Relaxed crystal structures

CoPt2Al4 (R-3m), relaxed in r2SCAN:
{"group": "R-3m", "cell": {"a": 4.176, "c": 20.319}, "sites": [["Co", "3a", 0, 0, 0], ["Pt", "6c", 0, 0, 0.2519], ["Al", "6c", 0, 0, 0.1273], ["Al", "6c", 0, 0, 0.3777]]}

CoPt2Al4 (R-3m), relaxed in PBEsol:
{"group": "R-3m", "cell": {"a": 4.166, "c": 20.27}, "sites": [["Co", "3a", 0, 0, 0], ["Pt", "6c", 0, 0, 0.2522], ["Al", "6c", 0, 0, 0.1273], ["Al", "6c", 0, 0, 0.3777]]}

Pt5Cu2Sn (P4/mmm), relaxed in r2SCAN:
{"group": "P4/mmm", "cell": {"a": 4.025, "c": 7.336}, "sites": [["Sn", "1a", 0, 0, 0], ["Pt", "1c", 0.5, 0.5, 0], ["Pt", "4i", 0, 0.5, 0.2705], ["Cu", "1b", 0, 0, 0.5], ["Cu", "1d", 0.5, 0.5, 0.5]]}
